Relaxed structures from a DFT study of Ta on Mo's site at the 1/2⟨111⟩ 71° mixed dislocation in Mo (Im-3m)

They can include metastable forms and reference structures, such as a clean host or a free molecule. Learned potentials proposed many of the starting structures, and made any amorphous part.

The defect in the dipole's cell (Mo608Ta), relaxed in PBEsol with the first 420 atoms held:
609
Lattice="37.2058 0 -0.4518 1.2365 31.0146 0.4354 0 0 8.1315" pbc="T T T"
Mo 36.503 13.11 -0.17
Mo 28.993 4.07 -0.117
Mo 36.82 4.25 -0.085
Mo 21.181 4.267 -0.144
Mo 25.13 6.333 -0.12
Mo 32.86 6.316 -0.112
Mo 17.371 6.608 -0.111
Mo 28.992 8.49 -0.117
Mo 36.648 8.634 -0.127
Mo 21.357 8.67 -0.1
Mo 32.789 10.741 -0.128
Mo 25.204 10.775 -0.101
Mo 28.992 12.929 -0.115
Mo 21.506 13.174 -0.055
Mo 13.905 9.036 0.001
Mo 17.725 11.089 -0.047
Mo 14.124 13.567 0.037
Mo 17.855 15.637 0.018
Mo 10.41 11.468 0.111
Mo 10.399 15.875 0.106
Mo 6.924 9.01 0.228
Mo 6.688 13.537 0.182
Mo 2.95 15.581 0.2
Mo 3.434 6.584 0.337
Mo 3.089 11.046 0.273
Mo 3.693 2.279 0.429
Mo 7.634 4.643 0.438
Mo 38.205 30.953 0.424
Mo 7.77 0.3 0.521
Mo 15.705 0.194 0.643
Mo 11.747 2.535 0.604
Mo 19.779 2.158 0.719
Mo 15.888 4.507 0.737
Mo 11.963 6.821 0.708
Mo 35.222 15.301 0.719
Mo 35.569 2.031 0.842
Mo 31.592 4.093 0.797
Mo 23.794 4.17 0.767
Mo 27.705 6.286 0.785
Mo 35.445 6.386 0.794
Mo 19.969 6.503 0.786
Mo 31.546 8.502 0.784
Mo 23.896 8.584 0.795
Mo 16.336 8.886 0.841
Mo 27.727 10.72 0.792
Mo 35.31 10.815 0.764
Mo 20.198 10.967 0.831
Mo 31.505 12.939 0.774
Mo 23.987 13.062 0.827
Mo 16.582 13.432 0.902
Mo 20.321 15.509 0.894
Mo 5.072 28.987 0.946
Mo 9.275 9.206 1.041
Mo 12.848 11.391 0.952
Mo 9.16 13.642 1.036
Mo 12.898 15.846 0.98
Mo 16.654 17.957 0.961
Mo 9.136 18.08 1.014
Mo 5.331 20.204 1.024
Mo 12.914 20.298 0.997
Mo 16.745 22.435 0.993
Mo 9.094 22.517 1.004
Mo 5.196 24.632 0.994
Mo 12.935 24.733 1.003
Mo 16.847 26.849 1.021
Mo 9.049 26.926 0.991
Mo 12.955 29.146 1.013
Mo 5.542 11.198 1.137
Mo 5.418 15.718 1.07
Mo 1.664 17.777 1.082
Mo 6.079 6.699 1.244
Mo 1.978 8.735 1.219
Mo 1.771 13.242 1.159
Mo 2.253 4.361 1.279
Mo 2.436 0.066 1.365
Mo 6.379 2.417 1.367
Mo 10.411 0.344 1.469
Mo 10.405 4.759 1.465
Mo 18.37 0.067 1.57
Mo 14.434 2.425 1.569
Mo 37.691 15.438 1.589
Mo 26.396 4.1 1.68
Mo 34.199 4.157 1.712
Mo 18.549 4.379 1.656
Mo 30.28 6.28 1.691
Mo 22.553 6.41 1.687
Mo 14.726 6.717 1.691
Mo 26.442 8.519 1.693
Mo 34.1 8.553 1.686
Mo 18.83 8.77 1.719
Mo 30.258 10.707 1.687
Mo 22.694 10.862 1.719
Mo 26.483 12.975 1.71
Mo 34.012 13.005 1.66
Mo 15.277 11.234 1.798
Mo 19.039 13.299 1.776
Mo 19.135 17.845 1.843
Mo 11.562 9.219 1.891
Mo 11.65 13.653 1.893
Mo 7.902 15.827 1.942
Mo 15.384 15.757 1.855
Mo 11.649 18.09 1.903
Mo 15.437 20.244 1.889
Mo 7.852 20.278 1.916
Mo 3.993 22.384 1.915
Mo 11.648 22.529 1.905
Mo 7.78 24.703 1.9
Mo 15.511 24.686 1.909
Mo 3.821 26.769 1.873
Mo 11.648 26.949 1.905
Mo 7.714 29.086 1.871
Mo 15.577 29.082 1.937
Mo 7.973 11.368 1.982
Mo 4.231 13.387 2.03
Mo 4.138 17.908 1.959
Mo 0.83 6.478 2.149
Mo 4.482 8.855 2.097
Mo 0.609 10.919 2.105
Mo 1.02 2.149 2.216
Mo 4.919 4.491 2.198
Mo 8.834 6.815 2.218
Mo 5.109 0.192 2.293
Mo 9.07 2.532 2.331
Mo 13.05 0.301 2.416
Mo 17.114 2.289 2.507
Mo 13.177 4.653 2.495
Mo 36.503 13.11 2.54
Mo 28.993 4.07 2.593
Mo 36.82 4.25 2.625
Mo 21.181 4.267 2.567
Mo 25.13 6.333 2.59
Mo 32.86 6.316 2.599
Mo 17.371 6.608 2.6
Mo 28.992 8.49 2.594
Mo 36.648 8.634 2.584
Mo 21.357 8.67 2.61
Mo 32.789 10.741 2.583
Mo 25.204 10.775 2.61
Mo 28.992 12.929 2.596
Mo 13.905 9.036 2.712
Mo 17.725 11.089 2.663
Mo 21.506 13.174 2.656
Mo 14.124 13.567 2.748
Mo 17.855 15.637 2.729
Mo 2.414 28.87 2.735
Mo 10.41 11.467 2.822
Mo 10.399 15.875 2.816
Mo 6.629 18.014 2.839
Mo 14.158 18.044 2.789
Mo 2.826 20.1 2.846
Mo 17.947 20.157 2.78
Mo 10.383 20.311 2.812
Mo 6.541 22.465 2.813
Mo 14.199 22.5 2.805
Mo 2.604 24.541 2.802
Mo 10.36 24.739 2.807
Mo 6.441 26.862 2.786
Mo 14.244 26.919 2.819
Mo 10.339 29.147 2.796
Mo 6.924 9.01 2.939
Mo 6.688 13.537 2.893
Mo 2.95 15.581 2.911
Mo 18.212 28.98 2.86
Mo 3.434 6.584 3.047
Mo 3.089 11.046 2.983
Mo 3.693 2.279 3.139
Mo 7.634 4.643 3.148
Mo 38.205 30.953 3.135
Mo 7.77 0.3 3.232
Mo 11.747 2.535 3.315
Mo 15.705 0.194 3.353
Mo 19.779 2.158 3.43
Mo 15.888 4.507 3.448
Mo 11.963 6.821 3.419
Mo 35.222 15.301 3.429
Mo 31.592 4.093 3.508
Mo 23.794 4.17 3.477
Mo 27.705 6.286 3.495
Mo 35.445 6.386 3.505
Mo 19.969 6.503 3.497
Mo 31.546 8.502 3.495
Mo 23.896 8.584 3.505
Mo 27.727 10.72 3.502
Mo 35.31 10.815 3.475
Mo 20.198 10.967 3.542
Mo 31.505 12.939 3.485
Mo 23.987 13.062 3.537
Mo 35.569 2.031 3.553
Mo 16.336 8.886 3.552
Mo 16.582 13.432 3.612
Mo 20.321 15.509 3.605
Mo 12.848 11.391 3.662
Mo 9.16 13.642 3.746
Mo 12.898 15.846 3.691
Mo 16.654 17.957 3.672
Mo 9.136 18.08 3.725
Mo 5.331 20.204 3.735
Mo 12.914 20.298 3.707
Mo 16.745 22.435 3.704
Mo 9.094 22.517 3.714
Mo 5.196 24.632 3.704
Mo 12.935 24.733 3.714
Mo 16.847 26.849 3.732
Mo 9.049 26.926 3.701
Mo 5.072 28.987 3.657
Mo 12.955 29.146 3.724
Mo 9.274 9.205 3.752
Mo 5.542 11.198 3.848
Mo 5.418 15.718 3.78
Mo 1.664 17.777 3.792
Mo 1.978 8.735 3.929
Mo 1.771 13.242 3.869
Mo 2.253 4.361 3.99
Mo 6.079 6.699 3.954
Mo 2.436 0.066 4.075
Mo 6.379 2.417 4.078
Mo 10.411 0.344 4.179
Mo 10.405 4.759 4.176
Mo 18.37 0.067 4.28
Mo 14.434 2.425 4.279
Mo 37.691 15.438 4.299
Mo 26.396 4.1 4.39
Mo 34.199 4.157 4.423
Mo 18.549 4.379 4.367
Mo 30.28 6.28 4.402
Mo 22.553 6.41 4.398
Mo 14.726 6.717 4.402
Mo 26.442 8.519 4.404
Mo 34.1 8.553 4.396
Mo 18.83 8.77 4.429
Mo 30.258 10.707 4.397
Mo 22.694 10.862 4.429
Mo 26.483 12.975 4.42
Mo 34.012 13.005 4.37
Mo 15.277 11.234 4.509
Mo 19.039 13.299 4.487
Mo 11.562 9.219 4.602
Mo 11.65 13.653 4.603
Mo 15.384 15.757 4.565
Mo 19.135 17.845 4.553
Mo 11.649 18.09 4.613
Mo 15.437 20.244 4.6
Mo 7.852 20.278 4.627
Mo 3.993 22.384 4.626
Mo 11.648 22.529 4.616
Mo 7.78 24.703 4.61
Mo 15.511 24.686 4.619
Mo 3.821 26.769 4.584
Mo 11.648 26.949 4.616
Mo 7.714 29.086 4.581
Mo 15.577 29.082 4.647
Mo 7.973 11.368 4.693
Mo 4.231 13.387 4.741
Mo 7.902 15.827 4.653
Mo 4.138 17.908 4.669
Mo 4.482 8.855 4.808
Mo 0.609 10.919 4.816
Mo 1.02 2.149 4.926
Mo 4.919 4.491 4.909
Mo 0.83 6.478 4.86
Mo 8.834 6.815 4.928
Mo 5.109 0.192 5.004
Mo 9.07 2.532 5.041
Mo 13.05 0.301 5.126
Mo 17.114 2.289 5.218
Mo 13.177 4.653 5.205
Mo 28.993 4.07 5.304
Mo 36.82 4.25 5.336
Mo 21.181 4.267 5.277
Mo 25.13 6.333 5.301
Mo 32.86 6.316 5.309
Mo 17.371 6.608 5.31
Mo 28.992 8.49 5.304
Mo 36.648 8.634 5.294
Mo 21.357 8.67 5.321
Mo 32.788 10.741 5.293
Mo 25.204 10.775 5.32
Mo 28.992 12.929 5.307
Mo 36.503 13.11 5.251
Mo 13.905 9.036 5.422
Mo 17.725 11.089 5.374
Mo 21.506 13.174 5.366
Mo 17.855 15.637 5.439
Mo 2.414 28.87 5.445
Mo 10.41 11.467 5.532
Mo 14.124 13.567 5.459
Mo 10.399 15.875 5.527
Mo 14.158 18.044 5.5
Mo 17.947 20.157 5.49
Mo 10.383 20.311 5.522
Mo 6.541 22.465 5.524
Mo 14.199 22.5 5.516
Mo 2.604 24.541 5.512
Mo 10.36 24.739 5.518
Mo 6.441 26.862 5.497
Mo 14.244 26.919 5.529
Mo 10.339 29.147 5.507
Mo 6.924 9.01 5.649
Mo 6.688 13.537 5.603
Mo 2.95 15.581 5.621
Mo 6.629 18.014 5.55
Mo 2.826 20.1 5.556
Mo 18.212 28.98 5.57
Mo 3.089 11.046 5.694
Mo 3.693 2.279 5.85
Mo 3.434 6.584 5.758
Mo 38.205 30.953 5.845
Mo 7.77 0.3 5.942
Mo 7.634 4.642 5.859
Mo 11.747 2.535 6.025
Mo 15.705 0.194 6.064
Mo 19.779 2.158 6.14
Mo 11.963 6.821 6.129
Mo 35.222 15.301 6.14
Mo 31.592 4.093 6.218
Mo 23.794 4.17 6.188
Mo 15.888 4.507 6.158
Mo 27.705 6.286 6.206
Mo 35.445 6.386 6.215
Mo 19.969 6.503 6.207
Mo 31.546 8.502 6.205
Mo 23.896 8.584 6.216
Mo 27.727 10.72 6.213
Mo 35.31 10.815 6.185
Mo 31.505 12.939 6.195
Mo 23.987 13.062 6.248
Mo 35.569 2.031 6.263
Mo 16.336 8.886 6.262
Mo 20.198 10.967 6.252
Mo 16.582 13.432 6.323
Mo 20.321 15.509 6.315
Mo 12.848 11.39 6.373
Mo 12.898 15.846 6.401
Mo 16.654 17.957 6.382
Mo 9.136 18.08 6.435
Mo 5.331 20.204 6.445
Mo 12.914 20.298 6.418
Mo 16.745 22.435 6.415
Mo 9.094 22.517 6.425
Mo 5.196 24.632 6.415
Mo 12.935 24.733 6.424
Mo 16.847 26.849 6.442
Mo 9.049 26.926 6.412
Mo 5.072 28.987 6.367
Mo 12.955 29.146 6.434
Mo 9.274 9.206 6.463
Mo 9.16 13.642 6.457
Mo 5.418 15.718 6.491
Mo 1.664 17.777 6.503
Mo 1.978 8.735 6.64
Mo 5.542 11.198 6.558
Mo 1.771 13.242 6.58
Mo 2.253 4.361 6.7
Mo 6.079 6.699 6.665
Mo 2.436 0.066 6.786
Mo 6.379 2.417 6.789
Mo 10.411 0.344 6.89
Mo 10.405 4.758 6.887
Mo 18.37 0.067 6.991
Mo 14.434 2.425 6.99
Mo 37.691 15.438 7.009
Mo 26.396 4.1 7.101
Mo 34.199 4.157 7.134
Mo 18.549 4.379 7.078
Mo 30.28 6.28 7.113
Mo 22.553 6.41 7.109
Mo 14.726 6.717 7.113
Mo 26.442 8.519 7.115
Mo 34.1 8.553 7.107
Mo 18.83 8.77 7.14
Mo 30.258 10.707 7.108
Mo 22.694 10.862 7.14
Mo 26.483 12.975 7.131
Mo 34.012 13.005 7.081
Mo 15.277 11.234 7.22
Mo 19.039 13.299 7.198
Mo 11.562 9.219 7.313
Mo 11.65 13.653 7.314
Mo 15.384 15.757 7.276
Mo 19.135 17.845 7.264
Mo 11.649 18.09 7.324
Mo 15.437 20.244 7.311
Mo 7.852 20.278 7.338
Mo 3.993 22.384 7.337
Mo 11.648 22.529 7.327
Mo 7.78 24.703 7.321
Mo 15.511 24.686 7.33
Mo 3.821 26.769 7.295
Mo 11.648 26.949 7.327
Mo 7.714 29.086 7.292
Mo 7.973 11.368 7.404
Mo 7.902 15.827 7.364
Mo 4.138 17.908 7.38
Mo 15.577 29.082 7.358
Mo 4.482 8.855 7.519
Mo 0.609 10.919 7.527
Mo 4.231 13.387 7.452
Mo 1.02 2.149 7.637
Mo 4.919 4.491 7.62
Mo 0.83 6.478 7.571
Mo 8.834 6.815 7.639
Mo 5.109 0.192 7.715
Mo 13.05 0.301 7.837
Mo 9.07 2.532 7.752
Mo 17.114 2.289 7.929
Mo 13.177 4.653 7.916
Mo 14.158 18.044 8.211
Mo 17.947 20.157 8.201
Mo 10.383 20.311 8.233
Mo 6.541 22.465 8.235
Mo 14.199 22.5 8.227
Mo 2.604 24.541 8.223
Mo 10.36 24.739 8.229
Mo 6.441 26.862 8.208
Mo 14.244 26.919 8.24
Mo 2.414 28.87 8.156
Mo 10.339 29.147 8.218
Mo 6.629 18.014 8.261
Mo 2.826 20.1 8.267
Mo 18.212 28.98 8.281
Mo 32.74 15.192 -0.153
Mo 25.063 1.938 -0.149
Mo 32.928 1.935 -0.082
Mo 25.255 15.26 -0.067
Mo 21.601 17.719 0.012
Mo 25.361 19.781 -0.01
Mo 21.81 22.249 0.071
Mo 25.903 24.302 0.096
Mo 22.092 26.64 0.133
Mo 26.207 28.594 0.218
Mo 22.271 30.952 0.219
Mo 30.259 26.297 0.31
Mo 30.232 30.677 0.321
Mo 34.266 28.606 0.422
Mo 34.569 24.321 0.545
Mo 35.097 19.822 0.651
Mo 27.685 1.875 0.775
Mo 27.742 15.169 0.808
Mo 31.481 17.375 0.753
Mo 27.785 19.61 0.837
Mo 31.355 21.831 0.752
Mo 24.058 17.585 0.887
Mo 24.302 22.13 0.949
Mo 20.442 20.052 0.958
Mo 1.457 22.283 1.022
Mo 20.673 24.515 1.002
Mo 1.184 26.657 0.961
Ta 28.729 24.167 1.085
Mo 24.751 26.513 1.051
Mo 20.862 28.861 1.069
Mo 24.936 30.825 1.146
Mo 28.896 28.492 1.186
Mo 32.873 30.721 1.268
Mo 33.017 26.381 1.353
Mo 36.951 28.741 1.36
Mo 37.551 19.974 1.516
Mo 37.208 24.435 1.452
Mo 22.427 2.04 1.639
Mo 33.953 17.484 1.606
Mo 33.712 22.012 1.558
Mo 30.302 1.874 1.703
Mo 30.242 15.142 1.682
Mo 30.234 19.541 1.679
Mo 22.785 15.381 1.77
Mo 26.515 17.446 1.751
Mo 22.914 19.929 1.836
Mo 26.732 21.977 1.79
Mo 19.284 22.349 1.889
Mo 23.267 24.411 1.903
Mo 19.46 26.752 1.932
Mo 27.461 26.381 2.017
Mo 23.528 28.73 1.991
Mo 27.59 30.718 2.084
Mo 31.579 28.496 2.173
Mo 35.534 30.828 2.207
Mo 31.816 24.217 2.284
Mo 35.726 26.53 2.301
Mo 36.157 22.164 2.402
Mo 36.41 17.632 2.469
Mo 32.666 19.655 2.515
Mo 25.064 1.938 2.561
Mo 32.927 1.934 2.628
Mo 32.739 15.192 2.557
Mo 25.255 15.26 2.643
Mo 28.992 17.358 2.607
Mo 29.063 21.762 2.617
Mo 21.601 17.719 2.723
Mo 25.362 19.783 2.701
Mo 21.809 22.249 2.781
Mo 25.919 24.302 2.807
Mo 18.089 24.609 2.812
Mo 22.092 26.64 2.843
Mo 26.208 28.593 2.93
Mo 22.271 30.953 2.929
Mo 30.244 26.268 3.037
Mo 30.231 30.678 3.032
Mo 34.266 28.606 3.133
Mo 34.565 24.321 3.255
Mo 35.097 19.822 3.362
Mo 27.685 1.875 3.486
Mo 27.742 15.169 3.519
Mo 31.483 17.374 3.463
Mo 27.791 19.613 3.549
Mo 31.361 21.82 3.457
Mo 24.057 17.585 3.598
Mo 20.443 20.052 3.669
Mo 24.302 22.132 3.661
Mo 1.456 22.284 3.732
Mo 20.671 24.516 3.713
Mo 1.183 26.657 3.671
Mo 28.684 24.199 3.826
Mo 24.752 26.512 3.763
Mo 20.862 28.86 3.78
Mo 28.897 28.488 3.897
Mo 24.935 30.828 3.857
Mo 32.874 30.723 3.979
Mo 33.017 26.384 4.066
Mo 36.95 28.741 4.071
Mo 37.551 19.973 4.226
Mo 37.207 24.435 4.162
Mo 22.428 2.039 4.35
Mo 33.953 17.484 4.316
Mo 33.713 22.01 4.269
Mo 30.302 1.875 4.413
Mo 30.242 15.141 4.393
Mo 30.233 19.543 4.39
Mo 22.785 15.381 4.48
Mo 26.514 17.445 4.461
Mo 22.914 19.929 4.546
Mo 26.729 21.977 4.503
Mo 19.283 22.349 4.599
Mo 23.27 24.411 4.612
Mo 19.46 26.752 4.642
Mo 27.462 26.372 4.721
Mo 23.527 28.732 4.7
Mo 27.591 30.719 4.793
Mo 31.575 28.492 4.881
Mo 35.535 30.829 4.916
Mo 31.814 24.21 4.992
Mo 35.725 26.53 5.011
Mo 36.157 22.164 5.112
Mo 36.41 17.632 5.18
Mo 32.666 19.653 5.227
Mo 25.063 1.938 5.273
Mo 32.927 1.934 5.34
Mo 32.739 15.193 5.268
Mo 28.992 17.358 5.317
Mo 29.074 21.778 5.317
Mo 25.255 15.259 5.354
Mo 21.601 17.719 5.433
Mo 25.362 19.783 5.412
Mo 21.81 22.25 5.492
Mo 25.912 24.302 5.518
Mo 18.088 24.609 5.523
Mo 22.093 26.639 5.555
Mo 26.208 28.594 5.641
Mo 22.27 30.953 5.64
Mo 30.243 26.27 5.741
Mo 30.232 30.677 5.743
Mo 34.266 28.607 5.845
Mo 34.564 24.321 5.966
Mo 35.098 19.822 6.072
Mo 27.685 1.874 6.196
Mo 27.742 15.169 6.229
Mo 31.483 17.372 6.173
Mo 31.363 21.821 6.168
Mo 24.057 17.584 6.308
Mo 27.785 19.613 6.253
Mo 20.442 20.052 6.379
Mo 24.305 22.13 6.37
Mo 1.457 22.283 6.443
Mo 20.671 24.516 6.424
Mo 1.184 26.657 6.382
Mo 28.689 24.187 6.478
Mo 24.751 26.517 6.469
Mo 20.862 28.861 6.49
Mo 28.893 28.489 6.605
Mo 24.936 30.825 6.567
Mo 32.875 30.725 6.688
Mo 33.018 26.381 6.771
Mo 36.95 28.741 6.781
Mo 37.551 19.973 6.937
Mo 37.209 24.435 6.873
Mo 33.953 17.484 7.028
Mo 33.712 22.011 6.982
Mo 30.302 1.874 7.124
Mo 22.428 2.039 7.06
Mo 30.242 15.142 7.104
Mo 30.231 19.544 7.098
Mo 22.785 15.381 7.191
Mo 26.514 17.445 7.171
Mo 26.736 21.986 7.214
Mo 22.914 19.929 7.257
Mo 19.284 22.349 7.31
Mo 23.274 24.411 7.323
Mo 27.468 26.358 7.429
Mo 19.46 26.752 7.353
Mo 23.527 28.731 7.412
Mo 27.591 30.719 7.504
Mo 31.576 28.491 7.593
Mo 35.534 30.828 7.628
Mo 31.809 24.215 7.702
Mo 35.725 26.529 7.722
Mo 36.158 22.164 7.822
Mo 36.41 17.632 7.89
Mo 32.665 19.654 7.938
Mo 28.991 17.359 8.027
Mo 29.078 21.743 8.012
Mo 18.088 24.609 8.233
